Relaxed structures: Pm-3m KMnF3(100) on P4/nmm AcOCl(001)

1 cell of KMnF3(100) on 2 of AcOCl(001), with [01-1] along [110]; the film is strained by +2.1% and +2.1% in the plane and −1.3% along its normal. The learned potential PET-MAD placed the film on the substrate, for up to three pairs of terminations. DFT then relaxed up to 6 Å on each side of the interface, with the rest of the substrate held and the rest of the film rigid, and the same atoms of each slab alone.

The interface (12 Ac, 12 Cl, 30 F, 10 K, 10 Mn and 12 O atoms), relaxed in r2SCAN+rVV10:
86
Lattice="4.2392 4.2392 0 -4.2392 4.2392 0 0 0 53.76" pbc="T T F"
Cl -2.13 4.247 7.323
Cl 2.109 4.247 7.323
Ac 0.002 2.123 8.684
Ac 0.002 6.362 8.684
O -2.117 2.123 9.937
O 2.122 2.123 9.937
O -4.233 4.242 9.937
O 0.006 4.242 9.937
Ac -2.121 4.242 11.198
Ac 2.118 4.242 11.198
Cl 0 2.12 12.503
Cl 0 6.359 12.503
Cl -2.12 4.239 14.373
Cl 2.12 4.239 14.373
Ac 0 2.12 15.713
Ac 0 6.359 15.713
O 0 0 16.982
O -2.12 2.12 16.982
O 2.12 2.12 16.982
O 0 4.239 16.982
Ac -2.12 4.239 18.25
Ac 2.12 4.239 18.25
Cl 0 2.12 19.591
Cl 0 6.359 19.591
Cl -2.12 4.239 21.461
Cl 2.12 4.239 21.461
Ac 0.007 2.094 22.787
Ac 0.022 6.349 22.787
O 2.135 6.342 24.043
O 0.014 8.459 24.044
O 0.018 4.22 24.059
O -2.104 6.338 24.059
Ac -2.081 4.227 25.32
Ac 2.128 4.197 25.319
Cl -0.035 1.971 26.583
Cl 0.144 6.388 26.583
F 2.022 3.753 27.933
F -1.645 4.328 27.936
Mn -0.96 2.615 28.736
Mn -0.504 7.308 28.736
F -0.369 0.765 29.418
F 1.346 6.721 29.419
F -0.419 3.128 30.652
F -1.02 6.768 30.651
K 1.586 4.687 30.857
K -2.58 4.762 30.86
F -0.552 0.562 32.662
Mn -0.564 2.69 32.699
Mn -0.584 6.909 32.699
F 1.543 6.896 32.662
F 1.531 2.671 32.843
F -0.567 4.814 32.844
F -0.585 2.687 34.758
K -2.704 4.806 34.758
K 1.535 4.806 34.758
F -0.585 6.926 34.758
Mn -0.585 2.687 36.808
F 1.535 2.687 36.808
F -0.585 4.806 36.808
F 3.655 4.806 36.808
Mn -0.585 6.926 36.808
F 1.535 6.926 36.808
F -0.585 2.687 38.857
K -2.704 4.806 38.857
K 1.535 4.806 38.857
F -0.585 6.926 38.857
Mn -0.585 2.687 40.907
F 1.535 2.687 40.907
F -0.585 4.806 40.907
F 3.655 4.806 40.907
Mn -0.585 6.926 40.907
F 1.535 6.926 40.907
K -2.706 4.805 42.791
K 1.533 4.804 42.793
F -0.585 2.686 42.858
F -0.586 6.923 42.858
Mn -0.587 2.685 44.827
F 1.533 2.683 44.763
F -0.587 4.806 44.764
F 3.653 4.806 44.761
Mn -0.587 6.924 44.827
F 1.533 6.923 44.762
K -2.706 4.802 46.498
K 1.537 4.804 46.499
F -0.592 2.683 46.749
F -0.587 6.929 46.748

The strained slab of Pm-3m KMnF3(100) alone (30 F, 10 K and 10 Mn atoms), relaxed in r2SCAN+rVV10:
50
Lattice="4.2392 4.2392 0 -4.2392 4.2392 0 0 0 32" pbc="T T F"
Mn -0.572 2.651 6.848
F 3.674 4.768 6.846
Mn -0.56 6.899 6.848
F 1.561 6.892 6.841
F 1.55 2.651 6.868
F -0.562 4.779 6.862
K -2.675 4.804 8.827
K 1.527 4.763 8.825
F -0.583 2.645 8.869
F -0.549 6.901 8.869
Mn -0.569 2.651 10.923
F 1.554 2.657 10.896
F -0.57 4.774 10.902
F 3.68 4.774 10.931
Mn -0.562 6.896 10.923
F 1.554 6.886 10.937
F -0.565 2.653 12.98
K -2.684 4.772 12.98
K 1.555 4.772 12.98
F -0.565 6.892 12.98
Mn -0.565 2.653 15.029
F 1.555 2.653 15.029
F -0.565 4.772 15.029
F 3.675 4.772 15.029
Mn -0.565 6.892 15.029
F 1.555 6.892 15.029
F -0.565 2.653 17.078
K -2.684 4.772 17.078
K 1.555 4.772 17.078
F -0.565 6.892 17.078
Mn -0.565 2.653 19.128
F 1.555 2.653 19.128
F -0.565 4.772 19.128
F 3.675 4.772 19.128
Mn -0.565 6.892 19.128
F 1.555 6.892 19.128
K -2.686 4.771 21.013
K 1.553 4.77 21.015
F -0.565 2.652 21.08
F -0.566 6.889 21.08
F 1.553 2.649 22.985
Mn -0.567 2.651 23.048
F -0.567 4.772 22.985
F 3.673 4.772 22.982
Mn -0.567 6.89 23.048
F 1.553 6.889 22.983
K -2.686 4.768 24.72
K 1.557 4.77 24.72
F -0.571 2.649 24.97
F -0.567 6.895 24.97

The interface (12 Ac, 12 Cl, 30 F, 10 K, 10 Mn and 12 O atoms), relaxed in r2SCAN+rVV10:
86
Lattice="4.2392 4.2392 0 -4.2392 4.2392 0 0 0 53.76" pbc="T T F"
Cl -2.13 4.247 7.306
Cl 2.109 4.247 7.306
Ac 0.002 2.123 8.667
Ac 0.002 6.362 8.667
O -2.117 2.123 9.92
O 2.122 2.123 9.92
O -4.233 4.242 9.92
O 0.006 4.242 9.92
Ac -2.121 4.242 11.181
Ac 2.118 4.242 11.181
Cl 0 2.12 12.486
Cl 0 6.359 12.486
Cl -2.12 4.239 14.356
Cl 2.12 4.239 14.356
Ac 0 2.12 15.696
Ac 0 6.359 15.696
O 0 0 16.965
O -2.12 2.12 16.965
O 2.12 2.12 16.965
O 0 4.239 16.965
Ac -2.12 4.239 18.233
Ac 2.12 4.239 18.233
Cl 0 2.12 19.574
Cl 0 6.359 19.574
Cl -2.12 4.239 21.444
Cl 2.12 4.239 21.444
Ac -0.001 2.117 22.771
Ac -0.001 6.356 22.771
O -0.001 4.236 24.029
O -2.121 6.356 24.029
O 2.119 6.356 24.029
O -0.001 8.475 24.029
Ac -2.121 4.237 25.3
Ac 2.119 4.237 25.3
Cl -0.003 2.112 26.514
Cl 0 6.347 26.515
F -2.136 4.311 28.894
F 2.137 4.291 28.894
K 0.011 2.282 29.372
K -0.001 6.542 29.372
Mn -2.116 4.374 30.941
Mn 2.122 4.374 30.941
F 0.004 4.394 31.047
F 0.002 0.155 31.07
F -2.115 2.252 31.054
F 2.124 2.251 31.068
F -2.108 4.358 33.015
F 2.113 4.368 33.015
K 0.001 2.249 33.083
K 0.004 6.484 33.083
F 0.002 0.124 35.069
F -2.117 2.243 35.069
F 2.122 2.243 35.069
Mn -2.117 4.363 35.069
F 0.002 4.363 35.069
Mn 2.122 4.363 35.069
K 0.002 2.243 37.118
F -2.117 4.363 37.118
F 2.122 4.363 37.118
K 0.002 6.482 37.118
F 0.002 0.124 39.168
F -2.117 2.243 39.168
F 2.122 2.243 39.168
Mn -2.117 4.363 39.168
F 0.002 4.363 39.168
Mn 2.122 4.363 39.168
K 0.002 2.243 41.217
F -2.117 4.363 41.217
F 2.122 4.363 41.217
K 0.002 6.482 41.217
F 0 0.125 43.167
F -2.123 2.244 43.166
F 2.119 2.246 43.166
Mn -2.123 4.363 43.16
F -0.002 4.362 43.168
Mn 2.117 4.363 43.16
F -2.122 4.361 45.106
F 2.12 4.363 45.107
K -0.004 2.245 45.186
K -0.003 6.479 45.188
F -2.125 2.48 47.143
Mn -2.131 4.365 47.075
F 0.234 4.362 47.141
Mn 2.116 4.365 47.074
F 4.002 4.365 47.141
F -2.128 6.249 47.14

The strained slab of Pm-3m KMnF3(100) alone (30 F, 10 K and 10 Mn atoms), relaxed in r2SCAN+rVV10:
50
Lattice="4.2392 4.2392 0 -4.2392 4.2392 0 0 0 32" pbc="T T F"
F -2.129 4.35 6.795
F 2.11 4.35 6.795
K -0.01 2.228 7.094
K -0.01 6.467 7.094
Mn -2.128 4.349 8.812
Mn 2.111 4.349 8.812
F -0.009 0.109 8.901
F -2.129 2.229 8.901
F 2.11 2.229 8.901
F -0.009 4.348 8.901
K -0.005 2.231 10.922
F -2.126 4.35 10.859
F 2.113 4.35 10.859
K -0.005 6.47 10.922
F -0.003 0.114 12.882
F -2.123 2.233 12.882
F 2.117 2.233 12.882
Mn -2.123 4.353 12.882
F -0.003 4.353 12.882
Mn 2.117 4.353 12.882
K -0.003 2.233 14.932
F -2.123 4.353 14.932
F 2.117 4.353 14.932
K -0.003 6.472 14.932
F -0.003 0.114 16.981
F -2.123 2.233 16.981
F 2.117 2.233 16.981
Mn -2.123 4.353 16.981
F -0.003 4.353 16.981
Mn 2.117 4.353 16.981
K -0.003 2.233 19.031
F -2.123 4.353 19.031
F 2.117 4.353 19.031
K -0.003 6.472 19.031
F -0.005 0.114 20.981
F -2.128 2.233 20.979
F 2.114 2.236 20.98
Mn -2.128 4.353 20.974
F -0.008 4.351 20.982
Mn 2.112 4.353 20.974
F -2.127 4.351 22.92
F 2.114 4.353 22.92
K -0.009 2.235 23
K -0.008 6.469 23.002
Mn -2.136 4.355 24.888
Mn 2.111 4.355 24.888
F -2.13 2.47 24.956
F 0.229 4.351 24.955
F 3.997 4.355 24.955
F -2.133 6.239 24.954
